Relaxed structures: Cm InGa3N4(010) [wurtzite (11-20)] on P-4m2 AlInAs2(100) [zincblende (110)]

2 cells of InGa3N4(010) on 5 of AlInAs2(100), with [001] along [001]; the film is strained by +3.9% and −3.0% in the plane and −0.4% along its normal. The learned potential PET-MAD placed the film on the substrate, for up to three pairs of terminations. DFT then relaxed up to 6 Å on each side of the interface, with the rest of the substrate held and the rest of the film rigid, and the same atoms of each slab alone.

The strained slab of Cm InGa3N4(010) [wurtzite (11-20)] alone (84 Ga, 28 In and 112 N atoms), relaxed in r2SCAN+rVV10:
224
Lattice="0 5.8982 0 -20.699 0 0 0 0 34.56" pbc="T T F"
N -10.409 3.903 6.554
N -0.06 3.903 6.554
N -15.619 3.751 6.731
N -5.269 3.751 6.731
In -16.325 5.703 6.682
In -5.976 5.703 6.682
N -18.362 5.809 6.798
N -8.012 5.808 6.798
N -13.044 5.685 6.913
N -2.695 5.685 6.912
Ga -18.984 4.072 7.021
Ga -8.635 4.072 7.021
Ga -11.204 5.523 6.986
Ga -0.854 5.523 6.986
Ga -13.837 4.001 7.083
Ga -3.488 4.001 7.083
N -15.599 1.034 8.241
N -5.25 1.034 8.241
In -11.075 2.779 8.21
In -0.725 2.779 8.21
Ga -18.892 0.889 8.347
Ga -8.542 0.889 8.347
Ga -16.296 2.836 8.289
Ga -5.947 2.836 8.289
N -10.485 0.756 8.367
N -0.136 0.756 8.367
Ga -13.683 0.898 8.354
Ga -3.333 0.898 8.354
N -18.279 2.823 8.361
N -13.178 2.793 8.419
N -7.93 2.823 8.361
N -2.828 2.793 8.419
N -10.432 3.936 9.919
N -0.082 3.936 9.919
In -16.256 5.795 9.93
In -5.906 5.795 9.93
N -15.699 3.724 9.97
N -5.349 3.724 9.97
Ga -13.754 3.81 10.02
Ga -3.404 3.81 10.02
Ga -18.86 3.856 10.01
Ga -8.51 3.856 10.01
N -13.12 5.749 10.009
Ga -11.131 5.738 9.996
N -2.77 5.749 10.009
Ga -0.781 5.738 9.996
N -18.377 5.791 9.999
N -8.027 5.791 9.999
N -10.526 0.78 11.593
N -0.176 0.78 11.593
Ga -18.932 0.855 11.594
Ga -13.672 0.882 11.594
Ga -8.582 0.855 11.594
Ga -3.322 0.882 11.594
N -15.589 1.016 11.593
N -5.239 1.016 11.593
N -18.282 2.797 11.595
Ga -16.301 2.811 11.593
N -13.218 2.83 11.595
In -11.098 2.83 11.593
N -7.933 2.797 11.595
Ga -5.952 2.811 11.593
N -2.869 2.83 11.595
In -0.749 2.83 11.593
N -15.7 3.729 13.218
N -5.351 3.729 13.218
Ga -18.847 3.831 13.219
Ga -13.757 3.804 13.219
Ga -8.497 3.831 13.219
Ga -3.408 3.804 13.219
N -10.414 3.965 13.218
N -0.064 3.965 13.218
N -13.107 5.746 13.219
N -2.758 5.746 13.219
N -18.393 5.779 13.22
In -16.273 5.779 13.218
Ga -11.127 5.76 13.218
N -8.043 5.779 13.22
In -5.923 5.779 13.218
Ga -0.777 5.76 13.218
N -10.526 0.78 14.843
N -0.176 0.78 14.843
Ga -18.932 0.855 14.844
Ga -13.672 0.882 14.844
Ga -8.582 0.855 14.844
Ga -3.322 0.882 14.844
N -15.589 1.016 14.843
N -5.239 1.016 14.843
N -18.282 2.797 14.844
Ga -16.301 2.811 14.843
N -13.218 2.83 14.844
In -11.098 2.83 14.843
N -7.933 2.797 14.844
Ga -5.952 2.811 14.843
N -2.869 2.83 14.844
In -0.749 2.83 14.843
N -15.7 3.729 16.468
N -5.351 3.729 16.468
Ga -18.847 3.831 16.469
Ga -13.757 3.804 16.469
Ga -8.497 3.831 16.469
Ga -3.408 3.804 16.469
N -10.414 3.965 16.468
N -0.064 3.965 16.468
N -13.107 5.746 16.469
N -2.758 5.746 16.469
N -18.393 5.779 16.469
In -16.273 5.779 16.468
Ga -11.127 5.76 16.468
N -8.043 5.779 16.469
In -5.923 5.779 16.468
Ga -0.777 5.76 16.468
N -10.526 0.78 18.093
N -0.176 0.78 18.093
Ga -18.932 0.855 18.094
Ga -13.672 0.882 18.094
Ga -8.582 0.855 18.094
Ga -3.322 0.882 18.094
N -15.589 1.016 18.093
N -5.239 1.016 18.093
N -18.282 2.797 18.094
Ga -16.301 2.811 18.093
N -13.218 2.83 18.094
In -11.098 2.83 18.092
N -7.933 2.797 18.094
Ga -5.952 2.811 18.093
N -2.869 2.83 18.094
In -0.749 2.83 18.092
N -15.7 3.729 19.718
N -5.351 3.729 19.718
Ga -18.847 3.831 19.719
Ga -13.757 3.804 19.719
Ga -8.497 3.831 19.719
Ga -3.408 3.804 19.719
N -10.414 3.965 19.718
N -0.064 3.965 19.718
N -13.107 5.746 19.719
N -2.758 5.746 19.719
N -18.393 5.779 19.719
In -16.273 5.779 19.717
Ga -11.127 5.76 19.718
N -8.043 5.779 19.719
In -5.923 5.779 19.717
Ga -0.777 5.76 19.718
N -10.526 0.78 21.343
N -0.176 0.78 21.343
Ga -18.932 0.855 21.344
Ga -13.672 0.882 21.344
Ga -8.582 0.855 21.344
Ga -3.322 0.882 21.344
N -15.589 1.016 21.343
N -5.239 1.016 21.343
N -18.282 2.797 21.344
Ga -16.301 2.811 21.343
N -13.218 2.83 21.344
In -11.098 2.83 21.342
N -7.933 2.797 21.344
Ga -5.952 2.811 21.343
N -2.869 2.83 21.344
In -0.749 2.83 21.342
N -15.7 3.729 22.967
N -5.351 3.729 22.967
Ga -18.847 3.831 22.968
Ga -13.757 3.804 22.969
Ga -8.497 3.831 22.968
Ga -3.408 3.804 22.969
N -10.414 3.965 22.967
N -0.064 3.965 22.967
N -13.107 5.746 22.969
N -2.758 5.746 22.969
N -18.393 5.779 22.969
In -16.273 5.779 22.967
Ga -11.127 5.76 22.968
N -8.043 5.779 22.969
In -5.923 5.779 22.967
Ga -0.777 5.76 22.968
Ga -18.927 0.865 24.541
Ga -8.578 0.865 24.541
N -10.526 0.775 24.599
N -0.177 0.775 24.599
Ga -13.685 0.904 24.551
Ga -3.335 0.904 24.551
N -15.607 0.983 24.642
N -5.258 0.983 24.642
N -18.294 2.8 24.559
Ga -16.307 2.787 24.562
N -13.206 2.841 24.572
In -11.084 2.843 24.618
N -7.944 2.8 24.559
Ga -5.957 2.787 24.562
N -2.857 2.841 24.572
In -0.734 2.843 24.618
N -18.355 5.745 26.146
N -8.006 5.745 26.146
N -15.663 3.703 26.195
N -5.313 3.703 26.195
Ga -18.853 3.846 26.207
Ga -13.72 3.837 26.22
Ga -8.504 3.846 26.207
Ga -3.37 3.837 26.22
N -13.105 5.777 26.213
N -2.755 5.777 26.213
N -10.423 3.977 26.31
N -0.073 3.977 26.31
In -16.252 5.727 26.346
In -5.902 5.727 26.346
Ga -11.119 5.782 26.276
Ga -0.77 5.782 26.276
Ga -19.001 1.054 27.486
Ga -13.81 1.123 27.547
Ga -8.651 1.054 27.486
Ga -3.46 1.123 27.547
Ga -16.378 2.572 27.57
Ga -6.028 2.572 27.57
N -18.215 2.74 27.658
N -7.866 2.74 27.658
N -10.431 0.782 27.845
N -0.082 0.782 27.845
In -11.156 2.728 27.846
In -0.807 2.728 27.846
N -13.19 2.863 27.779
N -2.84 2.863 27.779
N -15.587 0.951 28
N -5.237 0.951 28

The interface (30 Al, 60 As, 84 Ga, 58 In and 112 N atoms), relaxed in r2SCAN+rVV10:
344
Lattice="0 5.8982 0 -20.699 0 0 0 0 60.48" pbc="T T F"
As -16.563 1.471 7.096
As -12.423 1.471 7.096
As -8.284 1.471 7.096
As -4.144 1.471 7.096
As -0.004 1.471 7.096
Al -18.633 2.555 7.839
Al -14.493 2.555 7.839
Al -10.353 2.555 7.839
Al -6.213 2.555 7.839
Al -2.074 2.555 7.839
In -16.557 0.035 9.327
In -12.418 0.035 9.327
In -8.278 0.035 9.327
In -4.138 0.035 9.327
In 0.002 0.035 9.327
As -18.629 4.321 9.506
As -14.489 4.321 9.506
As -10.349 4.321 9.506
As -6.209 4.321 9.506
As -2.07 4.321 9.506
As -16.559 1.577 11.493
As -12.42 1.577 11.493
As -8.28 1.577 11.493
As -4.14 1.577 11.493
As 0 1.577 11.493
Al -18.629 2.933 11.548
Al -14.489 2.933 11.548
Al -10.35 2.933 11.548
Al -6.21 2.933 11.548
Al -2.07 2.933 11.548
In -16.559 0 13.591
In -12.419 0 13.591
In -8.28 0 13.591
In -4.14 0 13.591
In 0 0 13.591
As -18.629 4.297 13.591
As -14.489 4.297 13.591
As -10.35 4.297 13.591
As -6.21 4.297 13.591
As -2.07 4.297 13.591
As -16.559 1.601 15.661
As -12.419 1.601 15.661
As -8.28 1.601 15.661
As -4.14 1.601 15.661
As 0 1.601 15.661
Al -18.629 2.949 15.661
Al -14.489 2.949 15.661
Al -10.35 2.949 15.661
Al -6.21 2.949 15.661
Al -2.07 2.949 15.661
In -16.559 0 17.731
In -12.419 0 17.731
In -8.28 0 17.731
In -4.14 0 17.731
In 0 0 17.731
As -18.629 4.297 17.731
As -14.489 4.297 17.731
As -10.35 4.297 17.731
As -6.21 4.297 17.731
As -2.07 4.297 17.731
As -16.559 1.601 19.801
As -12.419 1.601 19.801
As -8.28 1.601 19.801
As -4.14 1.601 19.801
As 0 1.601 19.801
Al -18.629 2.949 19.801
Al -14.489 2.949 19.801
Al -10.35 2.949 19.801
Al -6.21 2.949 19.801
Al -2.07 2.949 19.801
In -16.559 0 21.871
In -12.419 0 21.871
In -8.28 0 21.871
In -4.14 0 21.871
In 0 0 21.871
As -18.629 4.297 21.871
As -14.489 4.297 21.871
As -10.35 4.297 21.871
As -6.21 4.297 21.871
As -2.07 4.297 21.871
As -16.559 1.601 23.941
As -12.419 1.601 23.941
As -8.28 1.601 23.941
As -4.14 1.601 23.941
As 0 1.601 23.941
Al -18.629 2.949 23.941
Al -14.489 2.949 23.941
Al -10.35 2.949 23.941
Al -6.21 2.949 23.941
Al -2.07 2.949 23.941
As -14.495 4.332 25.903
As -10.361 4.336 25.941
In -20.688 0.014 26.024
In -12.437 0.02 26.01
In -8.276 0.004 26.024
As -6.182 4.337 25.959
In -16.596 5.865 26.014
In -4.124 0.06 26.069
As -18.664 4.261 26.09
As -2.062 4.322 26.085
Al -14.519 2.892 27.862
Al -10.427 2.892 27.906
As -12.464 1.532 28.095
As -16.546 1.565 28.064
As -8.281 1.666 28.052
As -4.105 1.748 28.143
Al -6.235 3.08 28.054
As 0.002 1.599 28.155
Al -18.562 2.877 28.177
Al -2.027 3.024 28.206
As -14.732 4.37 29.722
As -6.421 4.648 29.907
As -10.47 4.113 29.966
In -8.891 0.177 30.1
In -20.43 0.05 30.25
In -4.317 0.137 30.176
In -12.515 5.717 30.205
In -16.345 0.371 30.436
As -2.072 4.39 30.42
As -18.884 3.779 30.57
In -5.368 3.233 31.833
N -9.638 1.169 31.928
In -15.463 3.235 31.877
N -20.08 1.176 32.019
Ga -18.104 1.192 32.142
N -4.511 1.23 32.086
Ga -20.613 3.005 32.133
N -17.718 3.245 32.063
N -1.891 3.238 32.062
N -15.085 1.172 32.183
Ga -10.544 2.964 32.153
Ga -13.13 1.166 32.265
Ga -2.702 1.489 32.445
N -12.395 2.9 32.465
N -7.256 2.992 32.54
Ga -7.932 1.35 32.669
N -4.511 4.3 33.542
In -10.516 0.1 33.59
In -20.664 0.127 33.724
Ga -5.238 0.199 33.694
N -20.154 3.97 33.749
N -9.847 3.973 33.731
N -14.988 4.283 33.655
Ga -2.627 4.267 33.734
N -17.65 0.187 33.81
Ga -15.633 0.201 33.751
N -2.098 0.28 33.774
Ga -13.039 4.085 33.79
Ga -18.191 4.153 33.765
N -12.59 0.095 33.866
N -7.191 0.078 33.87
Ga -7.93 4.103 33.861
N -4.653 1.106 35.339
N -9.759 1.269 35.263
In -15.574 3.144 35.322
In -5.244 3.189 35.25
N -2.082 3.153 35.32
N -15.047 1.087 35.39
Ga -18.169 1.215 35.407
Ga -13.092 1.153 35.403
Ga -2.729 1.204 35.428
N -20.1 1.313 35.355
N -17.712 3.144 35.371
Ga -10.497 3.08 35.358
Ga -0.084 3.101 35.376
Ga -7.848 1.207 35.462
N -12.469 3.075 35.454
N -7.34 3.117 35.476
N -17.618 0.152 36.993
Ga -15.637 0.165 36.991
N -12.554 0.184 36.993
In -10.434 0.185 36.991
N -7.268 0.152 36.993
Ga -5.287 0.165 36.991
N -2.204 0.184 36.993
In -0.084 0.185 36.991
N -20.211 4.032 36.991
N -9.861 4.032 36.991
Ga -18.267 4.108 36.993
Ga -13.007 4.134 36.993
Ga -7.918 4.108 36.993
Ga -2.658 4.134 36.993
N -14.924 4.269 36.991
N -4.575 4.269 36.991
N -15.036 1.083 38.616
N -4.687 1.083 38.616
Ga -18.182 1.185 38.617
Ga -13.092 1.159 38.617
Ga -7.833 1.185 38.617
Ga -2.743 1.159 38.617
N -20.099 1.32 38.616
N -9.749 1.32 38.616
N -17.729 3.134 38.618
In -15.608 3.134 38.616
N -12.443 3.101 38.618
Ga -10.462 3.115 38.616
N -7.379 3.134 38.618
In -5.259 3.134 38.616
N -2.093 3.101 38.618
Ga -0.113 3.115 38.616
N -17.618 0.152 40.242
Ga -15.637 0.165 40.241
N -12.554 0.184 40.242
In -10.434 0.185 40.241
N -7.268 0.152 40.242
Ga -5.287 0.165 40.241
N -2.204 0.184 40.242
In -0.084 0.185 40.241
N -20.211 4.032 40.241
N -9.861 4.032 40.241
Ga -18.267 4.108 40.242
Ga -13.007 4.134 40.242
Ga -7.918 4.108 40.242
Ga -2.658 4.134 40.242
N -14.924 4.269 40.241
N -4.575 4.269 40.241
N -15.036 1.083 41.866
N -4.687 1.083 41.866
Ga -18.182 1.185 41.867
Ga -13.092 1.159 41.867
Ga -7.833 1.185 41.867
Ga -2.743 1.159 41.867
N -20.099 1.32 41.866
N -9.749 1.32 41.866
N -17.729 3.134 41.867
In -15.608 3.134 41.866
N -12.443 3.101 41.867
Ga -10.462 3.115 41.866
N -7.379 3.134 41.867
In -5.259 3.134 41.866
N -2.093 3.101 41.867
Ga -0.113 3.115 41.866
N -17.618 0.152 43.492
Ga -15.637 0.165 43.491
N -12.554 0.184 43.492
In -10.434 0.185 43.491
N -7.268 0.152 43.492
Ga -5.287 0.165 43.491
N -2.204 0.184 43.492
In -0.084 0.185 43.491
N -20.211 4.032 43.491
N -9.861 4.032 43.491
Ga -18.267 4.108 43.492
Ga -13.007 4.134 43.492
Ga -7.918 4.108 43.492
Ga -2.658 4.134 43.492
N -14.924 4.269 43.491
N -4.575 4.269 43.491
N -15.036 1.083 45.116
N -4.687 1.083 45.116
Ga -18.182 1.185 45.117
Ga -13.092 1.159 45.117
Ga -7.833 1.185 45.117
Ga -2.743 1.159 45.117
N -20.099 1.32 45.116
N -9.749 1.32 45.116
N -17.729 3.134 45.117
In -15.608 3.134 45.116
N -12.443 3.101 45.117
Ga -10.462 3.115 45.116
N -7.379 3.134 45.117
In -5.259 3.134 45.116
N -2.093 3.101 45.117
Ga -0.113 3.115 45.116
N -17.618 0.152 46.742
Ga -15.637 0.165 46.741
N -12.554 0.184 46.742
In -10.434 0.185 46.74
N -7.268 0.152 46.742
Ga -5.287 0.165 46.741
N -2.204 0.184 46.742
In -0.084 0.185 46.74
N -20.211 4.032 46.741
N -9.861 4.032 46.741
Ga -18.267 4.108 46.742
Ga -13.007 4.134 46.742
Ga -7.918 4.108 46.742
Ga -2.658 4.134 46.742
N -14.924 4.269 46.741
N -4.575 4.269 46.741
N -15.036 1.083 48.366
N -4.687 1.083 48.366
Ga -18.182 1.185 48.367
Ga -13.092 1.159 48.367
Ga -7.833 1.185 48.367
Ga -2.743 1.159 48.367
N -20.099 1.32 48.366
N -9.749 1.32 48.366
N -17.729 3.134 48.367
In -15.608 3.134 48.365
N -12.443 3.101 48.367
Ga -10.462 3.115 48.366
N -7.379 3.134 48.367
In -5.259 3.134 48.365
N -2.093 3.101 48.367
Ga -0.113 3.115 48.366
Ga -18.263 4.117 49.939
Ga -7.914 4.117 49.939
Ga -13.021 4.156 49.949
Ga -2.671 4.156 49.949
Ga -15.643 0.142 49.96
Ga -5.293 0.142 49.96
N -17.629 0.155 49.957
N -12.542 0.196 49.97
In -10.419 0.198 50.017
N -7.28 0.155 49.957
N -2.192 0.196 49.97
In -0.07 0.198 50.017
N -20.211 4.027 49.997
N -9.862 4.027 49.997
N -14.943 4.235 50.04
N -4.593 4.235 50.04
N -17.691 3.1 51.545
N -7.341 3.1 51.545
N -14.998 1.058 51.593
N -4.649 1.058 51.593
Ga -18.189 1.2 51.605
Ga -13.056 1.192 51.618
Ga -7.839 1.2 51.605
Ga -2.706 1.192 51.618
N -12.44 3.131 51.611
N -2.091 3.131 51.611
N -20.108 1.332 51.709
N -9.758 1.332 51.709
In -15.588 3.081 51.744
Ga -10.455 3.136 51.674
In -5.238 3.081 51.744
Ga -0.105 3.136 51.674
Ga -18.336 4.307 52.885
Ga -7.987 4.307 52.885
Ga -13.145 4.375 52.946
Ga -2.796 4.375 52.946
Ga -15.713 5.825 52.968
Ga -5.364 5.825 52.968
N -17.551 0.095 53.056
N -7.201 0.095 53.056
In -10.492 0.083 53.244
In -0.142 0.083 53.244
N -12.525 0.217 53.177
N -2.176 0.217 53.177
N -20.116 4.035 53.243
N -9.767 4.035 53.243
N -14.923 4.203 53.398
N -4.573 4.203 53.398
